Relaxed surfaces of BaCaTe4 (I422)

Miller indices refer to the conventional cell with roughly a = 7.1 Å, c = 8.6 Å. A slab's termination, or an adsorbate's site, needn't be the most stable one. Unless it was free, the lattice is the bulk crystal's, which may come from another functional.

A (112) slab (5 Ba, 5 Ca and 20 Te atoms), relaxed in r2SCAN:
30
Lattice="6.5946 0 0 0 10.0399 0 0 0 30.6318" pbc="T T F"
Te 3.239 7.248 7.945
Te 4.08 3.907 8.602
Ba 1.258 10.027 8.706
Te 4.52 1.154 9.071
Ca 1.254 5.157 9.309
Te 5.372 7.652 9.708
Te 0.511 2.368 11.151
Ba 4.854 4.989 11.973
Te 1.436 8.952 11.997
Ca 4.851 0.046 12.112
Te 1.577 6.164 12.278
Te 2.608 2.605 13.013
Te 4.34 7.512 14.398
Ba 2.096 0.011 15.316
Te 5.393 1.105 15.316
Te 5.393 3.899 15.316
Ca 2.096 5.014 15.316
Te 6.446 7.512 16.234
Te 1.583 2.605 17.619
Te 2.614 6.164 18.353
Ca 5.935 0.046 18.52
Te 2.756 8.952 18.635
Ba 5.933 4.989 18.659
Te 3.681 2.368 19.481
Te 5.414 7.652 20.924
Ca 2.938 5.157 21.323
Te 6.266 1.154 21.561
Ba 2.933 10.027 21.926
Te 0.112 3.907 22.03
Te 0.953 7.248 22.687

A (101) slab (6 Ba, 6 Ca and 24 Te atoms), relaxed in r2SCAN:
36
Lattice="7.0992 0 0 0 11.1155 0 0 0 32.1881" pbc="T T F"
Te 4.765 4.858 8.014
Te 0.841 0.076 8.214
Ca 0.067 2.933 8.788
Te 2.783 4.273 9.921
Te 6.388 10.022 10.228
Ba 6.973 6.612 10.421
Ba 3.471 0.796 10.51
Te 2.357 8.802 11.508
Te 5.972 3.31 11.572
Te 4.662 7.741 12.708
Te 1.133 2.174 12.781
Ca 3.53 4.336 13.523
Ca 0.06 9.897 13.474
Te 4.395 1.08 13.946
Te 0.862 6.606 13.85
Te 6.088 5.299 15.501
Te 2.53 10.886 15.565
Ba 3.511 7.605 16.044
Ba 7.061 2.048 16.144
Te 6.08 9.882 16.623
Te 2.538 4.353 16.687
Te 0.846 8.572 18.242
Te 4.411 3.046 18.338
Ca 7.079 5.317 18.666
Ca 3.609 10.871 18.714
Te 4.683 7.478 19.407
Te 1.112 1.911 19.48
Te 2.423 6.343 20.616
Te 5.906 0.851 20.68
Ba 7.02 8.857 21.678
Ba 3.423 3.041 21.767
Te 2.838 10.746 21.96
Te 6.333 5.38 22.267
Ca 3.616 6.719 23.4
Te 4.39 9.576 23.974
Te 1.215 4.794 24.174

A (100) slab (4 Ba, 4 Ca and 16 Te atoms), relaxed in r2SCAN:
24
Lattice="7.0992 0 0 0 8.5531 0 0 0 28.4227" pbc="T T F"
Te 1.232 1.79 7.944
Te 5.867 6.763 7.944
Ba 3.55 4.277 8.742
Ca 3.55 0 9.427
Te 6.2 2.171 9.729
Te 0.899 6.382 9.729
Te 2.669 2.258 11.466
Te 4.43 6.295 11.466
Ba 0 0 12.33
Ca 0 4.277 12.411
Te 4.613 2.204 13.481
Te 2.486 6.349 13.481
Te 1.064 2.073 14.942
Te 6.036 6.481 14.942
Ca 3.55 0 16.012
Ba 3.55 4.277 16.092
Te 6.219 2.018 16.957
Te 0.881 6.535 16.957
Te 2.651 2.106 18.693
Te 4.448 6.448 18.693
Ca 0 4.277 18.996
Ba 0 0 19.681
Te 4.782 2.487 20.478
Te 2.317 6.066 20.478

A (110) slab (3 Ba, 3 Ca and 12 Te atoms), relaxed in r2SCAN with the first 6 atoms held:
18
Lattice="6.5946 0 0 -1.0479 6.5108 0 0 0 29.4641" pbc="T T F"
Te -0.524 3.255 12.92
Ba 0 0 14.034
Ca 2.773 3.255 14.034
Te 3.297 0 15.148
Te 0.538 2.35 16.544
Te 5.008 4.16 16.544
Te 4.098 0.02 7.664
Ba 2.958 3.185 8.693
Ca 6.36 0.074 9.614
Te -0.398 3.347 10.102
Te 2.31 0.944 11.51
Te 3.169 5.423 11.638
Te 3.473 0.226 18.081
Ca -0.833 6.403 18.512
Ba 2.724 3.456 19.366
Te -0.564 4.103 20.702
Te 3.489 0.58 21.371
Te 0.777 0.187 21.655
